Relaxed point defects in CuZn2AlSe4 (I-42m)

Each is one defect in a periodic cell, named by the atoms that it adds and removes. Nearby atoms may have rearranged, and its site needn't be the most stable one. Unless it was free, the lattice is the bulk crystal's, which may come from another functional.

One interstitial Si atom (Al6Cu6Se24SiZn12, charge +2), loosely relaxed in r2SCAN:
49
Lattice="2.815 -8.445 -5.5966 2.815 8.445 -5.5966 8.445 -2.815 5.5966" pbc="T T T"
Zn 5.599 -2.794 -8.48
Se 7.048 1.383 -7.06
Se 6.967 -4.18 -6.976
Se 4.211 -1.4 -7.034
Se 9.862 -1.43 -7.035
Se 4.21 4.202 -7.027
Cu 8.47 -2.836 -5.659
Al 5.584 -0.041 -5.653
Al 5.59 -5.637 -5.644
Se 7.029 -7.019 -4.307
Se 4.21 -4.221 -4.293
Se 9.854 -4.23 -4.289
Se 7.033 -1.462 -4.302
Se 12.672 -1.415 -4.297
Se 9.913 1.34 -4.263
Se 4.153 1.409 -4.303
Si 7.244 1.66 -4.331
Se 7.008 4.269 -4.267
Se 4.236 7.02 -4.294
Zn 5.7 -8.493 -2.915
Zn 8.472 -5.661 -2.881
Zn 2.784 -5.593 -2.903
Zn 11.262 -2.822 -2.88
Zn 5.584 -2.829 -2.849
Zn 2.767 -0.023 -2.84
Zn 8.449 -0.16 -2.744
Zn 5.445 2.822 -2.731
Se 7.108 -4.171 -1.477
Se 9.845 -7.049 -1.421
Se 9.885 -1.46 -1.373
Se 4.202 -1.42 -1.424
Se 1.402 1.417 -1.429
Se 7.013 1.399 -1.385
Se 9.851 4.196 -1.397
Al 8.492 -8.505 -0.119
Cu 11.259 -5.636 -0.075
Cu 5.774 -5.544 -0.115
Al 2.761 -2.796 -0.12
Al 8.458 -2.824 -0.014
Cu 5.589 -0.019 -0.032
Cu 11.219 0.037 -0.049
Al 8.445 2.825 -0.027
Se 9.848 -4.246 1.304
Se 7.041 -1.411 1.297
Se 9.827 1.416 1.314
Zn 8.439 0 2.744
Zn 8.472 -5.587 2.783
Zn 5.716 -2.794 2.786
Cu 8.466 -2.818 5.531

One interstitial Si atom (Al6Cu6Se24SiZn12, charge +4), relaxed in r2SCAN:
49
Lattice="2.815 -8.445 -5.5966 2.815 8.445 -5.5966 8.445 -2.815 5.5966" pbc="T T T"
Zn 5.6 -2.821 -8.394
Se 7.059 -4.134 -6.969
Se 4.156 -1.408 -7.009
Se 9.827 -1.18 -6.955
Se 6.989 1.247 -7.038
Se 4.201 4.204 -6.956
Al 5.701 -5.605 -5.662
Cu 2.811 -2.796 -5.579
Cu 8.43 -2.713 -5.603
Al 5.347 0.044 -5.613
Si 8.445 0.075 -5.605
Cu 8.465 2.547 -5.608
Se 7.109 -6.954 -4.284
Se 4.338 -4.141 -4.306
Se 7.04 -1.158 -4.265
Se 7.024 4.094 -4.333
Se 4.205 6.944 -4.302
Se 9.809 -4.132 -4.241
Se 12.769 -1.436 -4.214
Se 9.92 1.229 -4.171
Se 4.154 1.482 -4.205
Zn 5.623 -8.42 -3.201
Zn 2.65 -5.279 -3.098
Zn 8.502 -5.599 -2.807
Zn 11.232 -2.79 -2.821
Zn 2.815 0.009 -2.807
Zn 5.588 2.859 -2.78
Zn 5.437 -3.14 -2.452
Zn 8.419 0.028 -2.429
Se 9.935 -7.008 -1.405
Se 4.236 -1.405 -1.362
Se 1.467 1.44 -1.378
Se 7.088 -4.338 -1.264
Se 9.852 -1.472 -1.308
Se 6.972 1.502 -1.311
Se 9.768 4.309 -1.286
Cu 0.095 0.02 -0.052
Al 8.717 -8.442 -0.025
Al 2.849 -2.841 -0.037
Cu 5.635 -0.013 -0.002
Cu 11.179 0.028 0.005
Al 8.435 -2.826 0.062
Al 8.386 2.856 0.062
Se 9.823 1.461 1.348
Se 9.857 -4.231 1.384
Se 7.042 -1.385 1.37
Zn 5.86 -3.141 2.451
Zn 8.518 -0.002 2.789
Zn 8.624 -5.319 3.101

One interstitial Si atom (Al6Cu6Se24SiZn12), loosely relaxed in r2SCAN:
49
Lattice="2.815 -8.445 -5.5966 2.815 8.445 -5.5966 8.445 -2.815 5.5966" pbc="T T T"
Zn 5.633 -2.749 -8.366
Se 6.573 0.857 -8.305
Se 7.023 -4.189 -6.957
Se 9.743 -1.33 -7.038
Se 4.301 4.057 -6.989
Se 4.204 -1.351 -6.918
Si 7.083 1.546 -6.268
Al 5.738 5.426 -5.659
Al 5.648 -5.586 -5.587
Cu 8.423 -2.788 -5.598
Cu 14.044 -2.863 -5.54
Cu 2.806 2.809 -5.52
Al 5.5 0.01 -5.348
Se 12.438 -1.36 -4.421
Se 4.281 6.786 -4.428
Se 7.191 -6.936 -4.346
Se 9.88 -4.173 -4.251
Se 4.297 -4.101 -4.288
Se 7.04 -1.435 -4.155
Se 9.899 1.428 -4.139
Se 7.098 4.218 -4.116
Se 4.073 1.398 -4.017
Zn 5.866 -8.582 -3.251
Zn 2.685 -5.476 -3.193
Zn 8.507 -5.565 -2.801
Zn 11.269 -2.77 -2.778
Zn 8.464 -0.022 -2.77
Zn 5.682 -2.831 -2.723
Zn 5.612 2.806 -2.737
Zn 11.318 2.785 -2.696
Zn 8.468 5.675 -2.707
Zn 2.729 -0.03 -2.611
Se 9.83 -7.001 -1.354
Se 7.083 1.415 -1.361
Se 7.141 -4.178 -1.318
Se 4.244 -1.471 -1.312
Se 9.867 -1.402 -1.306
Se 9.851 4.191 -1.327
Se 1.365 1.441 -1.238
Al 8.299 -8.35 -0.106
Cu 11.228 -5.55 -0.006
Cu 5.721 -0.052 -0.025
Al 8.444 2.814 0.035
Cu 5.778 -5.546 0.07
Al 8.497 -2.793 0.079
Se 7.074 -1.408 1.429
Se 9.844 1.442 1.411
Se 9.851 -4.219 1.457
Zn 8.463 0.028 2.857

One interstitial Si atom (Al6Cu6Se24SiZn12, charge -2), loosely relaxed in r2SCAN:
49
Lattice="2.815 -8.445 -5.5966 2.815 8.445 -5.5966 8.445 -2.815 5.5966" pbc="T T T"
Zn 5.601 -2.742 -8.503
Zn 5.674 2.731 -8.375
Se 6.995 -4.229 -7.147
Se 4.266 -1.287 -7.093
Se 7.109 1.355 -6.977
Se 4.312 4.264 -7.002
Al 5.653 -5.503 -5.669
Cu 3.013 -2.62 -5.567
Al 5.652 -0.005 -5.636
Se 9.22 -1.372 -5.507
Al 5.608 5.644 -5.535
Cu 7.825 -3.206 -5.213
Se 7.067 -6.895 -4.407
Se 9.882 -4.408 -4.308
Se 12.72 -1.325 -4.298
Se 4.26 1.462 -4.309
Se 10.084 1.626 -4.265
Se 7.092 4.219 -4.317
Se 4.187 7.089 -4.301
Se 4.201 -4.241 -4.22
Se 6.608 -1.435 -3.996
Zn 8.646 -0.112 -3.256
Zn 11.233 -2.787 -3.052
Zn 5.753 -8.44 -2.936
Zn 5.735 2.803 -2.871
Zn 8.516 -5.743 -2.806
Zn 2.887 0.103 -2.803
Zn 5.415 -2.939 -2.569
Si 7.53 -9.424 -1.885
Se 7.179 1.35 -1.568
Se 9.905 -1.4 -1.529
Se 7.135 -4.213 -1.404
Se 1.435 1.489 -1.409
Se 9.904 4.2 -1.382
Se 10.117 -6.831 -1.34
Se 4.153 -1.359 -1.25
Al 8.578 -8.295 -0.137
Cu 5.699 -5.641 -0.063
Al 8.536 -2.744 -0.101
Cu 11.291 0.008 -0.123
Cu 5.746 0.088 -0.089
Al 8.476 2.742 -0.122
Se 9.956 -4.078 1.328
Se 7.145 -1.396 1.261
Se 9.898 1.404 1.265
Zn 8.597 -5.503 2.797
Zn 5.67 -2.835 2.798
Zn 8.45 0.072 2.751
Cu 8.444 -2.737 5.52

One interstitial Si atom (Al6Cu6Se24SiZn12, charge -1, atomic moments summing to 0.5 μB), loosely relaxed in r2SCAN:
49
Lattice="2.815 -8.445 -5.5966 2.815 8.445 -5.5966 8.445 -2.815 5.5966" pbc="T T T"
Zn 5.603 -2.731 -8.514
Si 10.257 -1.046 -7.563
Se 6.996 -4.191 -7.12
Se 4.236 -1.327 -7.071
Se 7.117 1.361 -6.956
Se 4.319 4.259 -6.99
Al 5.621 -5.526 -5.71
Al 5.63 0.001 -5.651
Cu 2.907 -2.718 -5.632
Al 5.639 5.649 -5.56
Se 9.419 -1.347 -5.489
Cu 7.998 -3.203 -5.239
Se 7.04 -6.896 -4.421
Se 4.218 -4.218 -4.261
Se 12.804 -1.344 -4.252
Se 4.258 1.454 -4.311
Se 7.102 4.237 -4.299
Se 4.204 7.081 -4.317
Se 9.891 -4.408 -4.235
Se 10.048 1.617 -4.196
Se 6.741 -1.417 -4.078
Zn 8.54 0.032 -3.05
Zn 5.696 -8.386 -2.965
Zn 11.272 -2.772 -3.011
Zn 5.696 2.847 -2.883
Zn 2.915 -5.664 -2.761
Zn 8.437 -5.728 -2.796
Zn 2.88 0.077 -2.837
Zn 5.476 -2.887 -2.662
Se 9.896 -1.391 -1.532
Se 7.103 1.406 -1.508
Se 1.429 1.479 -1.453
Se 9.976 -6.968 -1.372
Se 7.099 -4.211 -1.406
Se 9.896 4.223 -1.357
Se 4.172 -1.368 -1.314
Al 8.543 -2.771 -0.123
Cu 11.284 0.008 -0.123
Cu 5.69 0.064 -0.072
Al 8.472 2.768 -0.096
Al 8.558 -8.367 0.011
Cu 5.711 -5.645 -0.029
Se 7.153 -1.396 1.205
Se 9.936 -4.118 1.311
Se 9.892 1.41 1.268
Zn 5.768 -2.825 2.747
Zn 8.446 0.038 2.703
Zn 8.591 -5.497 2.839
Cu 8.483 -2.738 5.513

One interstitial Si atom (Al6Cu6Se24SiZn12, charge +1, atomic moments summing to 0.5 μB), loosely relaxed in r2SCAN:
49
Lattice="2.815 -8.445 -5.5966 2.815 8.445 -5.5966 8.445 -2.815 5.5966" pbc="T T T"
Zn 5.595 -2.749 -8.414
Se 9.897 -1.436 -7.051
Se 7.084 1.388 -7.144
Se 6.972 -4.176 -6.958
Se 4.273 -1.297 -6.961
Se 4.218 4.167 -7.035
Cu 8.475 -2.806 -5.656
Al 5.584 -5.627 -5.635
Al 5.632 0.143 -5.531
Se 7.035 -7.007 -4.31
Se 4.208 -4.193 -4.308
Se 9.868 -4.195 -4.275
Se 12.711 -1.463 -4.301
Se 7.032 -1.445 -4.289
Se 10.045 1.288 -4.329
Si 7.228 1.699 -4.297
Se 6.981 4.238 -4.285
Se 4.236 7.002 -4.293
Se 3.987 1.414 -4.237
Zn 5.71 -8.499 -2.931
Zn 2.817 -5.61 -2.927
Zn 8.479 -5.644 -2.886
Zn 5.598 -2.817 -2.856
Zn 11.281 -2.804 -2.833
Zn 8.45 -0.059 -2.802
Zn 2.699 -0.039 -2.79
Zn 5.382 2.772 -2.741
Se 9.892 -7.036 -1.458
Se 7.094 -4.185 -1.473
Se 4.178 -1.442 -1.416
Se 9.842 -1.422 -1.398
Se 1.36 1.42 -1.385
Se 9.844 4.136 -1.432
Se 6.964 1.397 -1.324
Cu 5.791 -5.67 -0.184
Al 8.585 -8.532 -0.141
Cu 11.284 -5.585 -0.108
Al 2.743 -2.828 -0.113
Cu 11.177 0.058 -0.056
Cu 11.253 5.55 -0.075
Al 8.455 -2.823 -0.035
Cu 5.569 -0.061 -0.015
Al 8.419 2.822 -0.019
Se 9.837 -4.245 1.296
Se 7.041 -1.438 1.305
Se 9.837 1.461 1.336
Zn 8.488 -5.652 2.738
Zn 8.458 -0.004 2.716
Zn 5.696 -2.848 2.766

One interstitial Si atom (Al6Cu6Se24SiZn12, charge +3, atomic moments summing to 0.7 μB), relaxed in r2SCAN:
49
Lattice="2.815 -8.445 -5.5966 2.815 8.445 -5.5966 8.445 -2.815 5.5966" pbc="T T T"
Zn 5.617 -2.811 -8.396
Se 9.972 -1.302 -7.081
Se 6.924 1.302 -7.058
Se 4.165 -1.403 -7.003
Se 7.073 -4.118 -6.945
Se 4.224 4.197 -6.944
Al 5.678 -5.584 -5.648
Cu 2.812 -2.803 -5.593
Cu 8.432 -2.54 -5.612
Al 5.377 0.031 -5.585
Si 8.451 -0.022 -5.602
Cu 8.464 2.516 -5.608
Se 7.083 -6.957 -4.283
Se 4.284 -4.176 -4.279
Se 9.793 -4.117 -4.277
Se 7.068 4.121 -4.309
Se 4.226 6.961 -4.287
Se 12.737 -1.442 -4.233
Se 4.161 1.478 -4.187
Se 6.908 -1.292 -4.132
Se 9.982 1.284 -4.14
Zn 5.635 -8.424 -3.105
Zn 2.721 -5.429 -2.979
Zn 8.462 -5.567 -2.824
Zn 11.224 -2.801 -2.828
Zn 2.8 0.013 -2.782
Zn 5.615 2.88 -2.781
Zn 5.515 -2.998 -2.582
Zn 8.428 0.016 -2.506
Se 9.905 -6.992 -1.425
Se 1.447 1.457 -1.372
Se 7.043 -4.313 -1.286
Se 9.848 -1.471 -1.315
Se 4.219 -1.399 -1.347
Se 6.996 1.493 -1.322
Se 9.822 4.263 -1.321
Al 8.688 -8.44 -0.038
Al 2.857 -2.85 -0.019
Al 8.426 -2.842 0.043
Cu 0.078 0.007 -0.042
Cu 5.633 0.004 -0.004
Cu 11.192 0.025 0.004
Al 8.406 2.871 0.041
Se 7.052 -1.386 1.35
Se 9.865 -4.22 1.374
Se 9.826 1.47 1.352
Zn 5.782 -3.001 2.582
Zn 8.496 0.004 2.775
Zn 8.59 -5.442 2.992
